Relaxed structures: SbSc on amorphous HfO2

The learned potential PET-MAD made the oxide and the electrode by melting and quenching. DFT then relaxed the atoms toward forces of 0.1 eV/Å.

A periodic stack of oxide and electrode (Hf42O84Sb23Sc22), relaxed in r2SCAN:
171
Lattice="10.5 0 0 0 10.5 0 0 0 26.5436" pbc="T T T"
Hf 8.393 5.523 0.044
O 9.854 0.298 0.115
O 7.007 0.92 0.08
O 4.246 3.58 0.123
Hf 3.124 1.887 0.347
O 1.613 5.987 0.307
Hf 6.375 2.897 0.7
Hf 5.534 10.302 0.92
O 8.288 3.647 1.041
Hf 5.816 6.921 0.96
O 1.556 8.505 1.008
O 4.352 8.618 0.983
O 3.951 6.173 1.234
O 7.005 8.879 1.166
O 9.595 8.329 1.306
O 9.911 5.497 1.379
O 2.312 0.483 1.63
O 4.872 1.662 1.672
Hf 0.103 3.602 1.703
O 2.199 3.095 1.831
Hf 0.299 10.071 1.77
O 7.54 6.27 1.897
Hf 0.67 6.93 2.092
O 5.672 4.218 2.232
O 0.018 1.646 2.411
Hf 3.703 4.551 2.37
O 7.197 2.141 2.757
Hf 8.031 8.202 2.835
O 8.91 10.129 2.878
O 5.544 10.161 2.948
O 5.686 7.537 3.092
O 1.179 4.976 3.161
Hf 7.437 4.366 3.257
O 2.385 7.476 3.32
Hf 4.024 8.762 3.296
Hf 2.18 1.437 3.49
O 9.701 7.27 3.615
O 9.33 3.543 3.694
Hf 8.849 1.376 3.831
O 3.752 2.856 3.837
O 1.036 10.114 3.788
Hf 5.514 1.563 3.888
O 4.179 5.502 4.147
O 3.614 0.201 4.404
O 7.567 5.925 4.476
O 6.195 3.559 4.687
O 7.496 8.53 4.792
O 1.059 2.238 4.9
Hf 0.588 4.14 4.942
O 7.101 0.903 4.98
Hf 5.978 6.94 5.244
O 4.157 8.058 5.21
Hf 2.608 6.721 5.368
O 0.878 7.682 5.493
O 9.45 0.535 5.584
Hf 4.418 3.982 5.608
Hf 9.168 6.953 5.631
Hf 0.528 9.702 5.713
O 2.37 4.695 5.75
O 9.927 5.21 6.063
O 4.561 2.014 6.158
Hf 7.7 9.912 6.298
O 5.138 5.622 6.588
O 9.423 8.76 6.565
O 5.715 9.738 6.636
Hf 4.043 0.201 6.679
O 7.352 6.988 6.768
O 2 10.249 6.938
Sb 1.926 7.033 8.279
Sc 6.415 6.211 8.413
Sc 1.737 9.829 9.075
Sb 7.84 8.757 9.371
Sb 4.224 0.655 9.621
Sb 10.048 1.035 9.84
Sb 4.054 6.427 10.018
Sc 7.153 1.066 10.087
Sb 7.119 4.01 10.115
Sc 4.191 3.57 10.333
Sc 10.157 6.816 10.329
Sb 0.829 4.237 10.803
Sc 5.664 8.767 11.309
Sc 1.911 1.672 11.626
Sb 1.479 8.605 11.799
Sc 9.126 2.76 12.206
Sc 9.355 9.728 12.219
Sb 7.965 7.173 12.468
Sc 2.457 5.875 12.62
Sc 6.065 5.125 12.717
Sb 6.892 0.642 12.896
Sb 3.892 3.271 13.13
Sb 4.484 7.464 13.713
Sb 0.527 1.232 14
Sb 7.728 3.753 14.641
Sc 6.688 8.835 14.782
Sc 1.76 9.004 14.825
Sc 8.953 6.293 15.084
Sb 9.411 9.088 15.233
Sc 1.944 3.352 15.317
Sb 1.287 6.095 15.433
Sc 8.699 1.314 15.718
Sb 4.276 9.707 16.214
Sc 3.99 6.596 16.49
Sb 6.904 6.809 17.07
Sb 3.93 3.763 17.46
Sc 6.775 3.935 17.482
Sb 0.182 2.513 17.644
Sc 2.716 0.994 17.769
Sb 0.893 9.116 17.967
Sb 7.052 1.101 18.229
Sc 1.283 5.183 18.372
Sc 5.721 9.019 18.628
Sb 2.886 7.528 19.266
O 7.375 4.436 19.369
Sc 9.454 0.251 19.486
O 10.201 5.959 19.465
O 2.815 1.138 19.761
Hf 8.118 6.307 19.835
O 7.412 8.288 19.946
Hf 1.283 2.337 20.365
O 1.68 4.284 20.522
O 5.251 9.934 20.479
O 9.992 1.736 20.927
O 4.509 2.956 21.043
Hf 6.207 4.129 21.055
O 6.618 6.013 21.182
Hf 4.14 0.906 21.253
Hf 0.788 6.104 21.257
O 8.872 10.067 21.509
Hf 6.82 9.224 21.581
O 9.23 6.064 21.735
O 7.736 3.365 22.084
O 2.858 6.043 22.062
O 2.92 9.874 22.118
O 2.263 2.11 22.198
Hf 3.117 4.053 22.339
O 0.87 7.915 22.326
Hf 8.611 1.515 22.414
O 6.703 0.676 22.47
Hf 3.072 7.915 22.82
O 5.187 8.172 22.752
O 5.026 4.513 22.897
O 0.659 4.861 22.991
O 7.919 8.227 23.015
Hf 9.9 9.019 23.091
Hf 8.911 4.771 23.225
O 4.412 1.149 23.359
O 0.459 0.244 23.593
O 9.544 2.823 23.751
Hf 2.631 0.351 23.889
O 7.177 5.486 24.064
Hf 6.475 7.419 24.173
O 8.459 0.562 24.365
O 2.982 4.103 24.407
Hf 6.123 0.86 24.511
O 2.199 6.764 24.51
O 2.946 9.049 24.663
Hf 5.068 4.549 24.915
Hf 1.232 5.085 24.994
O 9.679 5.424 25.029
O 9.726 8.553 24.956
Hf 10.298 1.552 25.135
O 6.227 2.827 25.078
O 6.442 9.392 25.112
O 1.836 1.455 25.4
O 4.845 6.713 25.359
O 4.403 0.644 25.864
O 7.538 7.293 25.984
Hf 8.375 9.371 26.11
O 0.337 3.3 26.26
Hf 2.875 7.547 26.298
O 6.381 4.995 26.517

A periodic stack of oxide and electrode (Hf42O84Sb23Sc22), relaxed in r2SCAN:
171
Lattice="10.5 0 0 0 10.5 0 0 0 26.667" pbc="T T T"
Hf 1.278 3.971 0.093
O 0.758 5.916 0.107
Hf 1.592 0.522 0.247
Hf 7.543 3.863 0.258
O 7.501 8.833 0.349
O 8.883 0.527 0.365
O 3.235 7.474 0.53
Hf 4.727 5.871 0.583
O 0.924 9.152 0.6
O 6.853 5.591 0.873
Hf 4.198 2.602 1.099
O 5.828 0.868 1.187
O 9.563 7.528 1.15
Hf 1.203 7.346 1.419
O 3.112 0.22 1.686
O 2.379 3.246 1.706
Hf 7.621 7.253 1.763
Hf 4.592 9.264 1.817
O 7.719 2.786 1.877
O 10.493 3.761 1.888
O 5.482 7.426 1.867
Hf 9.596 1.88 1.974
O 4.601 4.506 2.007
O 0.753 0.787 2.131
O 4.71 2.262 3.036
O 1.419 6.149 3.033
O 8.447 0.526 3.13
O 3.036 8.476 3.094
Hf 6.513 1.29 3.184
O 7.736 8.326 3.417
O 0.405 8.534 3.409
Hf 1.302 3.864 3.504
O 8.176 5.833 3.478
O 5.428 9.984 3.473
Hf 1.939 10.303 3.534
O 9.855 2.603 4.029
Hf 4.851 4.111 3.994
O 6.74 3.278 4.328
O 3.028 4.875 4.335
Hf 9.184 9.483 4.281
O 2.105 2.326 4.437
Hf 3.439 6.91 4.387
O 5.364 6.101 4.455
O 0.38 0.169 4.685
Hf 8.563 4.211 4.662
Hf 0.308 6.824 4.703
O 0.031 4.871 4.902
O 3.214 0.112 5.119
Hf 7.189 6.996 5.075
O 6.487 0.902 5.185
O 9.251 7.748 5.53
Hf 5.131 9.89 5.694
O 4.568 3.165 5.8
O 1.895 7.034 5.79
O 4.134 8.069 5.835
O 6.791 8.814 5.804
Hf 9.926 1.528 5.888
O 7.712 5.321 6.147
O 8.889 10.352 6.077
Hf 3.004 1.856 6.215
O 8.388 2.78 6.232
Hf 6.368 2.44 6.447
O 1.064 1.886 6.909
O 4.848 0.951 7.059
Sc 8.113 8.931 7.438
Sc 3.058 7.624 7.592
Sc 7.615 5.889 8.15
Sb 5.543 8.248 8.828
Sc 0.862 1.82 8.922
Sb 3.183 3.542 8.899
Sc 4.592 0.827 9.124
Sb 1.959 9.734 9.088
Sb 8.571 0.779 9.184
Sb 6.132 3.599 9.186
Sb 9.706 4.214 9.224
Sb 9.132 7.75 10.3
Sb 2.872 5.799 10.883
Sc 6.974 9.548 11.003
Sc 3.59 8.514 11.138
Sc 8.015 2.641 11.417
Sc 10.486 10.325 11.566
Sb 0.39 2.735 11.709
Sc 0.063 5.588 11.692
Sb 4.821 0.689 12.037
Sc 3.226 3.049 12.034
Sb 1.098 8.073 12.921
Sb 5.68 7.853 13.241
Sc 8.643 7.852 13.225
Sb 8.255 0.539 13.465
Sc 3.386 6.227 13.644
Sb 8.593 4.867 13.792
Sb 1.597 1.332 13.889
Sc 3.376 9.557 14.151
Sb 4.728 3.955 14.804
Sc 10.422 9.944 15.273
Sc 6.508 6.175 15.435
Sc 6.479 9.863 15.371
Sc 7.457 2.847 15.629
Sb 1.799 7.561 15.739
Sc 3.265 1.86 16.095
Sc 9.917 5.661 16.302
Sb 8.471 8.133 16.334
Sb 9.851 1.665 17.027
Sb 4.027 9.674 17.068
Sb 1.492 3.927 17.461
Sb 5.972 1.263 17.68
Sb 7.164 4.917 18.031
Sc 4.284 3.641 18.518
Sc 9.222 3.241 19.222
O 4.07 2.184 20.037
O 3.647 5.117 19.999
O 1.529 0.007 20.1
Hf 1.632 5.045 20.097
O 0.638 6.825 20.135
O 8.018 2.304 20.564
Hf 6 1.698 20.847
O 1.261 3.068 20.77
O 5.095 7.687 20.755
O 9.179 8.581 20.779
Hf 5.348 5.692 20.862
Hf 0.775 8.834 20.864
Hf 2.454 1.466 20.977
O 9.677 4.487 20.965
O 5.971 3.731 21.133
Hf 9.367 6.596 21.541
O 6.498 10.188 21.523
O 7.358 5.816 21.77
Hf 4.646 9.125 21.934
Hf 7.901 3.75 22.107
O 2.527 8.948 22.113
O 4.087 0.72 22.183
O 2.072 5.015 22.313
Hf 8.327 9.64 22.357
O 0.36 7.497 22.525
O 10.408 9.982 22.521
Hf 0.581 3.657 22.689
O 6.787 2.057 22.785
O 4.78 5.754 22.817
O 1.78 1.87 22.987
O 8.005 7.859 22.969
O 9.614 5.262 23.221
O 9.419 2.565 23.335
O 5.264 8.409 23.663
Hf 6.623 6.517 23.791
Hf 1.103 8.865 23.83
O 4.031 3.233 23.953
O 7.001 4.455 23.952
Hf 3.132 5.22 24.04
Hf 3.353 1.283 24.132
Hf 5.941 2.828 24.401
O 2.467 7.155 24.382
O 1.198 4.25 24.629
O 8.238 10.274 24.565
O 5.29 0.908 24.831
O 2.765 9.875 24.833
Hf 9.414 1.503 25.051
Hf 9.819 5.867 25.112
O 10.305 7.881 25.052
O 0.304 10.454 25.201
O 5.096 6.442 25.32
O 7.984 6.499 25.264
Hf 3.957 8.213 25.265
O 7.521 2.124 25.649
O 2.971 1.839 26.132
O 9.33 4.139 26.087
Hf 6.694 0.1 26.171
O 3.179 4.777 26.262
O 5.553 3.527 26.444
Hf 9.458 9.084 26.421
O 0.304 2.1 26.544
O 5.054 9.363 26.483

A periodic stack of oxide and electrode (Hf42O84Sb23Sc22), relaxed in r2SCAN:
171
Lattice="10.5 0 0 0 10.5 0 0 0 26.6377" pbc="T T T"
Hf 3.106 4.379 0.016
Hf 0.704 1.615 0.05
Hf 8.6 9.271 0.082
Hf 5.506 6.629 0.287
O 2.09 0.262 0.553
O 9.905 7.821 0.764
O 6.94 8.373 0.832
O 4.576 0.029 0.876
O 4.647 2.794 0.865
O 7.11 0.668 1.141
O 1.564 5.389 1.188
O 2.065 2.841 1.314
O 1.819 8.112 1.296
O 6.916 5.336 1.392
O 4.462 8.009 1.609
O 9.481 4.82 1.708
O 4.292 5.278 1.681
O 10.263 2.099 1.847
O 9.319 9.965 1.954
Hf 2.927 6.689 2.341
Hf 5.95 9.548 2.27
Hf 2.97 0.978 2.367
Hf 5.537 3.763 2.406
Hf 8.507 1.311 2.545
Hf 0.664 3.921 2.472
O 7.467 3.081 2.623
Hf 0.069 8.436 2.59
O 1.531 10.022 3.001
Hf 8.197 5.178 3.359
O 4.252 10.265 3.42
O 4.324 2.603 3.509
O 1.135 6.914 3.505
O 9.014 7.048 3.461
O 7.173 0.208 3.649
O 2.271 4.678 3.581
O 1.846 1.869 3.93
O 6.014 8.382 3.871
O 6.133 4.971 3.961
O 9.781 4.056 4.158
O 3.444 7.28 4.338
O 9.496 1.269 4.576
O 9.99 9.18 4.648
Hf 0.94 0.116 4.794
Hf 4.504 8.911 5.004
Hf 3.125 3.122 5.063
Hf 1.972 5.982 5.169
Hf 7.929 0.001 5.448
O 7.909 5.835 5.513
Hf 9.241 7.367 5.486
O 3.861 4.927 5.674
O 2.575 9.856 5.788
Hf 10.23 2.924 5.922
O 1.393 3.99 5.853
Hf 5.816 5.492 5.867
O 5.912 10.215 6.142
O 0.432 6.719 6.162
O 0.917 1.381 6.436
O 5.339 7.404 6.39
O 3.921 1.976 6.54
O 8.167 8.768 6.512
O 7.688 1.592 6.572
O 6.192 3.899 7.085
Hf 5.823 1.744 7.304
Sc 2.541 0.572 7.424
Sc 6.415 8.586 7.555
Sb 9.983 3.551 8.671
Sc 7.335 4.414 8.727
Sb 4.639 10.15 9.11
Sb 7.358 7.087 9.776
Sb 3.357 5.125 9.904
Sb 1.26 10.348 9.958
Sb 6.383 2.303 10.301
Sc 9.44 1.642 10.881
Sc 3.381 2.031 10.87
Sc 3.348 7.946 10.941
Sc 0.733 4.718 10.983
Sc 6.406 9.521 11.277
Sc 5.663 5.107 11.543
Sc 8.749 7.137 12.323
Sb 8.453 4.146 12.364
Sb 1.226 6.986 12.732
Sb 1.138 2.486 12.754
Sb 4.103 10.475 12.754
Sc 1.153 9.915 12.867
Sb 8.664 10.191 12.903
Sb 5.741 7.481 13.216
Sc 6.465 1.822 13.463
Sb 4.368 3.986 13.992
Sc 0.425 4.569 14.812
Sc 6.968 5.199 14.832
Sc 2.943 1.412 14.915
Sc 3.473 6.817 14.911
Sb 9.215 6.938 15.108
Sb 8.621 2.818 15.164
Sc 7.414 9.161 15.339
Sb 1.929 9.239 15.933
Sb 5.506 0.923 16.439
Sc 4.226 3.671 16.811
Sb 1.412 2.72 17.136
Sb 5.511 7.611 17.093
Sb 2.05 5.555 17.173
Sb 7.008 3.551 17.528
Sc 10.436 7.604 17.556
Sb 9.323 10.272 17.558
Sc 3.567 9.896 18.131
Sb 7.829 6.244 18.152
Sc 6.8 9.835 18.756
O 2.128 0.394 19.232
Sc 8.693 2.029 19.467
O 0.344 7.496 19.601
O 3.066 8.491 19.753
O 4.764 0.117 20.126
Hf 1.137 9.297 20.11
O 7.521 0.568 20.334
O 4.346 3.037 20.388
O 6.833 8.494 20.48
Hf 3.103 1.436 20.7
O 7.341 3.117 20.721
O 9.08 5.268 20.748
Hf 4.717 8.51 20.776
O 5.18 6.443 20.87
O 9.876 2.44 21.007
Hf 7.357 6.497 20.978
O 10.004 10.088 21.068
Hf 3.938 4.849 21.193
O 2.056 5.371 21.241
Hf 0.319 6.357 21.28
Hf 6.109 1.651 21.443
O 2.004 10.383 21.69
Hf 8.166 9.529 21.898
O 8.919 7.54 21.954
O 1.983 2.361 22.235
Hf 8.657 3.796 22.165
O 1.173 7.993 22.175
Hf 0.222 1.095 22.325
O 4.3 1.339 22.401
O 6.38 10.378 22.448
O 7.215 5.316 22.7
O 4.096 8.673 22.679
O 4.574 4.404 22.94
O 10.092 5.405 23.077
O 8.944 0.384 23.229
O 7.053 2.539 23.189
O 6.952 8.05 23.346
Hf 2.223 9.143 23.419
O 9.971 2.658 23.514
O 1.339 0.431 24.044
Hf 3.08 1.712 23.953
Hf 8.462 6.693 24.037
Hf 5.63 9.36 24.066
Hf 6.038 4.178 24.302
Hf 0.274 4.244 24.618
Hf 8.437 1.793 24.722
O 3.768 10.333 24.753
O 4.734 2.473 24.878
O 9.012 8.309 25.007
O 6.813 0.209 25.147
O 1.865 5.335 25.23
O 1.903 8.283 25.228
O 1.876 2.809 25.328
O 7.105 5.91 25.435
O 4.954 8.138 25.598
O 4.802 5.042 25.745
O 9.813 5.783 25.667
O 9.527 0.578 26.044
O 7.098 2.964 26.005
O 9.816 3.16 26.088
Hf 5.661 1.419 26.427
Hf 1.01 6.868 26.397
Hf 8.332 4.612 26.627
Hf 3.338 9 26.632
